Relaxed structures from a DFT study of a free-standing (010) film of 6 cation layers cut from monoclinic (P21/c) ZrO2; with 1 × (O replaced by NH) on each face per 27 Å² cell

They can include metastable forms, forms that only their symmetry keeps from distorting, and reference structures, such as a clean host or a free molecule. Many lattices were held, and may come from another functional. Learned potentials proposed many of the starting structures, and made any amorphous part.

A film (2 H, 2 N, 22 O and 12 Zr atoms), relaxed in r2SCAN+rVV10:
38
Lattice="5.1297 0 0 0.84 5.2242 0 0 0 31.1" pbc="T T F"
H 2.563 0.027 6.977
N 2.564 0.022 7.995
O 0.419 2.604 8.131
Zr 1.492 1.325 9.197
Zr 4.484 3.907 9.189
O 5.129 0.017 9.991
O 2.984 2.61 10.03
O 3.437 5.213 10.671
O 5.545 2.714 10.801
Zr 4.038 1.251 11.566
Zr 1.893 3.97 11.612
O 0.59 0.595 12.509
O 3.201 2.73 12.745
O 3.128 0.19 13.198
O 0.871 3.382 13.322
Zr 1.707 1.561 14.034
Zr 4.349 3.817 14.467
O 5.075 1.809 15.084
O 2.733 2.789 15.478
O 2.313 0.177 15.622
O 5.495 4.421 16.016
Zr 3.929 1.204 16.633
Zr 2.127 4.173 17.066
O 0.451 0.77 17.778
O 3.548 2.802 17.902
O 2.781 0.118 18.355
O 1.01 3.207 18.591
Zr 1.473 1.358 19.488
Zr 4.458 3.863 19.534
O 5.125 0.102 20.299
O 3.017 2.601 20.429
O 5.549 2.629 21.109
O 3.405 5.222 21.07
Zr 4.064 1.295 21.911
Zr 1.912 3.937 21.903
O 0.839 5.217 22.969
N 2.983 2.633 23.104
H 2.981 2.638 24.123
